Relaxed structures: R-3m Bi2Se3(0001) on Ibam Ba2ZnSb2(110)

8 cells of Bi2Se3(0001) on 2 of Ba2ZnSb2(110), with [10-10] along [001]; the film is strained by −3.0% and −4.2% in the plane and +3.6% along its normal. The learned potential PET-MAD placed the film on the substrate, for up to three pairs of terminations. DFT then relaxed up to 6 Å on each side of the interface, with the rest of the substrate held and the rest of the film rigid, and the same atoms of each slab alone.

The interface (32 Ba, 48 Bi, 32 Sb, 72 Se and 16 Zn atoms), relaxed in r2SCAN+rVV10:
200
Lattice="6.9684 0 0 0 15.8998 0 0 0 69.12" pbc="T T F"
Ba 6.966 1.152 7.451
Ba 3.482 9.102 7.451
Sb 3.483 1.132 8.012
Sb 6.967 9.081 8.012
Ba 3.484 4.507 9.081
Ba 0 12.457 9.081
Sb 6.966 3.837 9.423
Sb 3.482 11.787 9.423
Zn 1.801 1.826 10.078
Zn 5.162 1.827 10.078
Zn 1.678 9.777 10.078
Zn 5.285 9.776 10.078
Sb 3.483 7.713 10.617
Sb 6.967 15.663 10.617
Ba -0.001 7.015 10.984
Ba 3.484 14.965 10.984
Sb 3.483 2.556 12.085
Sb 6.968 10.506 12.085
Ba 0 2.603 12.804
Ba 3.484 10.553 12.804
Ba 3.484 5.77 13.656
Ba 0 13.72 13.656
Sb 0 5.804 14.413
Sb 3.484 13.754 14.413
Ba 3.484 1.277 15.413
Ba 0 9.227 15.413
Sb 0 0.645 15.832
Sb 3.484 8.595 15.832
Zn 1.742 6.529 16.442
Zn 5.226 6.529 16.442
Zn 1.742 14.479 16.442
Zn 5.226 14.479 16.442
Sb 3.484 4.463 17.051
Sb 0 12.413 17.051
Ba 0 3.832 17.47
Ba 3.484 11.782 17.47
Sb 0 7.254 18.47
Sb 3.484 15.204 18.47
Ba 3.484 7.289 19.227
Ba 0 15.239 19.227
Ba 3.484 2.505 20.079
Ba 0 10.455 20.079
Sb 0 2.54 20.836
Sb 3.484 10.49 20.836
Ba 0 5.962 21.836
Ba 3.484 13.912 21.836
Sb 3.484 5.331 22.254
Sb 0 13.281 22.254
Zn 1.742 3.265 22.864
Zn 5.226 3.265 22.864
Zn 1.742 11.215 22.864
Zn 5.226 11.215 22.864
Sb 3.484 1.199 23.474
Sb 0 9.149 23.474
Ba 0 0.567 23.892
Ba 3.484 8.517 23.892
Sb 0 3.99 24.892
Sb 3.484 11.94 24.892
Ba 3.484 4.024 25.649
Ba 0 11.974 25.649
Ba 0 7.191 26.501
Ba 3.484 15.141 26.501
Sb 3.53 7.189 27.223
Sb 6.912 15.139 27.225
Ba 6.931 2.726 28.308
Ba 3.511 10.678 28.309
Sb 3.428 2.09 28.683
Sb 0.039 10.045 28.686
Zn 1.845 7.898 29.211
Zn 5.241 7.916 29.249
Zn 1.631 15.84 29.209
Zn 5.196 15.862 29.252
Sb 0.053 5.908 29.841
Sb 3.417 13.854 29.844
Ba 3.536 5.256 30.567
Ba 6.903 13.213 30.606
Sb 6.884 0.75 31.199
Sb 3.549 8.684 31.224
Ba 3.31 0.702 31.877
Ba 0.158 8.659 31.864
Se 1.783 2.673 34.241
Se 5.197 4.684 34.188
Se 1.757 6.662 34.18
Se 1.721 10.64 34.22
Se 5.25 12.608 34.192
Se 1.761 14.63 34.214
Se 5.319 0.697 34.354
Se 5.159 8.635 34.368
Bi 0.562 4.701 35.83
Bi 4.074 2.708 35.939
Bi 4.025 6.599 35.925
Bi 4.046 10.675 35.929
Bi 0.561 12.608 35.859
Bi 4.079 14.592 35.917
Bi 0.655 0.684 35.978
Bi 0.563 8.643 35.978
Se 6.375 10.648 37.836
Se 2.927 0.687 37.879
Se 6.395 2.688 37.893
Se 2.85 4.668 37.897
Se 6.369 6.639 37.853
Se 2.919 8.653 37.892
Se 2.88 12.622 37.905
Se 6.388 14.613 37.889
Bi 5.207 0.696 39.912
Bi 1.723 2.683 39.912
Bi 5.207 4.671 39.912
Bi 1.723 6.658 39.912
Bi 5.207 8.646 39.912
Bi 1.723 10.633 39.912
Bi 5.207 12.62 39.912
Bi 1.723 14.608 39.912
Se 0.552 0.696 41.545
Se 4.037 2.684 41.545
Se 0.552 4.671 41.545
Se 4.037 6.659 41.545
Se 0.552 8.646 41.545
Se 4.037 10.633 41.545
Se 0.552 12.621 41.545
Se 4.037 14.608 41.545
Se 2.906 0.696 44.365
Se 6.391 2.683 44.365
Se 2.906 4.671 44.365
Se 6.391 6.658 44.365
Se 2.906 8.646 44.365
Se 6.391 10.633 44.365
Se 2.906 12.621 44.365
Se 6.391 14.608 44.365
Bi 5.222 0.696 45.997
Bi 1.737 2.683 45.997
Bi 5.222 4.671 45.997
Bi 1.737 6.658 45.997
Bi 5.222 8.645 45.997
Bi 1.737 10.633 45.997
Bi 5.222 12.62 45.997
Bi 1.737 14.608 45.997
Se 0.568 0.694 47.996
Se 4.052 2.682 47.996
Se 0.568 4.669 47.996
Se 4.052 6.656 47.996
Se 0.568 8.644 47.996
Se 4.052 10.631 47.996
Se 0.568 12.619 47.996
Se 4.052 14.606 47.996
Bi 2.885 0.696 49.994
Bi 6.369 2.683 49.994
Bi 2.885 4.671 49.994
Bi 6.369 6.658 49.994
Bi 2.885 8.646 49.994
Bi 6.369 10.633 49.994
Bi 2.885 12.62 49.994
Bi 6.369 14.608 49.994
Se 5.198 0.696 51.627
Se 1.714 2.684 51.627
Se 5.198 4.671 51.627
Se 1.714 6.659 51.627
Se 5.198 8.646 51.627
Se 1.714 10.633 51.627
Se 5.198 12.621 51.627
Se 1.714 14.608 51.627
Se 0.584 0.696 54.447
Se 4.068 2.683 54.447
Se 0.584 4.671 54.447
Se 4.068 6.658 54.447
Se 0.584 8.646 54.447
Se 4.068 10.633 54.447
Se 0.584 12.621 54.447
Se 4.068 14.608 54.447
Bi 2.899 0.696 56.079
Bi 6.383 2.683 56.079
Bi 2.899 4.671 56.079
Bi 6.383 6.658 56.079
Bi 2.899 8.645 56.079
Bi 6.383 10.633 56.079
Bi 2.899 12.62 56.079
Bi 6.383 14.608 56.079
Se 5.211 0.697 58.061
Se 1.726 2.685 58.061
Se 5.211 4.672 58.061
Se 1.726 6.66 58.061
Se 5.211 8.647 58.061
Se 1.726 10.635 58.061
Se 5.211 12.622 58.061
Se 1.726 14.61 58.061
Bi 0.55 0.701 60.055
Bi 4.035 2.689 60.055
Bi 0.55 4.676 60.055
Bi 4.035 6.664 60.055
Bi 0.55 8.651 60.055
Bi 4.035 10.639 60.055
Bi 0.55 12.626 60.055
Bi 4.035 14.614 60.055
Se 2.866 0.702 61.672
Se 6.35 2.689 61.672
Se 2.866 4.677 61.672
Se 6.35 6.665 61.672
Se 2.866 8.652 61.672
Se 6.35 10.64 61.672
Se 2.866 12.627 61.672
Se 6.35 14.614 61.672

The strained slab of R-3m Bi2Se3(0001) alone (48 Bi and 72 Se atoms), relaxed in r2SCAN+rVV10:
120
Lattice="6.9684 0 0 0 15.8998 0 0 0 40.96" pbc="T T F"
Se 5.228 0.688 6.803
Se 1.743 2.675 6.803
Se 5.228 4.663 6.801
Se 1.743 6.65 6.803
Se 5.229 8.638 6.803
Se 1.744 10.626 6.803
Se 5.229 12.614 6.804
Se 1.745 14.6 6.803
Bi 0.573 0.688 8.42
Bi 4.059 2.678 8.42
Bi 0.572 4.665 8.42
Bi 4.058 6.652 8.419
Bi 0.574 8.64 8.42
Bi 4.058 10.628 8.42
Bi 0.573 12.616 8.42
Bi 4.059 14.603 8.419
Se 2.885 0.689 10.415
Se 6.368 2.676 10.417
Se 2.885 4.664 10.417
Se 6.367 6.653 10.416
Se 2.886 8.639 10.415
Se 6.37 10.627 10.416
Se 2.884 12.615 10.415
Se 6.369 14.602 10.417
Bi 5.192 0.692 12.399
Bi 1.708 2.68 12.399
Bi 5.192 4.667 12.399
Bi 1.708 6.655 12.399
Bi 5.192 8.642 12.399
Bi 1.708 10.63 12.399
Bi 5.192 12.617 12.399
Bi 1.708 14.604 12.399
Se 0.537 0.693 14.032
Se 4.021 2.68 14.032
Se 0.537 4.668 14.032
Se 4.021 6.655 14.032
Se 0.537 8.643 14.032
Se 4.021 10.63 14.032
Se 0.537 12.617 14.032
Se 4.021 14.605 14.032
Se 2.891 0.692 16.852
Se 6.375 2.68 16.852
Se 2.891 4.667 16.852
Se 6.375 6.655 16.852
Se 2.891 8.642 16.852
Se 6.375 10.63 16.852
Se 2.891 12.617 16.852
Se 6.375 14.605 16.852
Bi 5.206 0.692 18.484
Bi 1.722 2.68 18.484
Bi 5.206 4.667 18.484
Bi 1.722 6.654 18.484
Bi 5.206 8.642 18.484
Bi 1.722 10.629 18.484
Bi 5.206 12.617 18.484
Bi 1.722 14.604 18.484
Se 0.553 0.691 20.483
Se 4.037 2.678 20.483
Se 0.553 4.666 20.483
Se 4.037 6.653 20.483
Se 0.553 8.64 20.483
Se 4.037 10.628 20.483
Se 0.553 12.615 20.483
Se 4.037 14.603 20.483
Bi 2.869 0.692 22.481
Bi 6.354 2.68 22.481
Bi 2.869 4.667 22.481
Bi 6.354 6.655 22.481
Bi 2.869 8.642 22.481
Bi 6.354 10.63 22.481
Bi 2.869 12.617 22.481
Bi 6.354 14.604 22.481
Se 5.183 0.693 24.114
Se 1.698 2.68 24.114
Se 5.183 4.668 24.114
Se 1.698 6.655 24.114
Se 5.183 8.643 24.114
Se 1.698 10.63 24.114
Se 5.183 12.617 24.114
Se 1.698 14.605 24.114
Se 0.568 0.692 26.934
Se 4.053 2.68 26.934
Se 0.568 4.667 26.934
Se 4.053 6.655 26.934
Se 0.568 8.642 26.934
Se 4.053 10.63 26.934
Se 0.568 12.617 26.934
Se 4.053 14.605 26.934
Bi 2.884 0.692 28.566
Bi 6.368 2.68 28.566
Bi 2.884 4.667 28.566
Bi 6.368 6.654 28.566
Bi 2.884 8.642 28.566
Bi 6.368 10.629 28.566
Bi 2.884 12.617 28.566
Bi 6.368 14.604 28.566
Se 5.195 0.694 30.548
Se 1.711 2.681 30.548
Se 5.195 4.669 30.548
Se 1.711 6.656 30.548
Se 5.195 8.644 30.548
Se 1.711 10.631 30.548
Se 5.195 12.619 30.548
Se 1.711 14.606 30.548
Bi 0.535 0.698 32.542
Bi 4.019 2.685 32.542
Bi 0.535 4.673 32.542
Bi 4.019 6.66 32.542
Bi 0.535 8.648 32.542
Bi 4.019 10.635 32.542
Bi 0.535 12.623 32.542
Bi 4.019 14.61 32.542
Se 2.85 0.699 34.159
Se 6.335 2.686 34.159
Se 2.85 4.673 34.159
Se 6.335 6.661 34.159
Se 2.85 8.649 34.159
Se 6.335 10.636 34.159
Se 2.85 12.623 34.159
Se 6.335 14.611 34.159
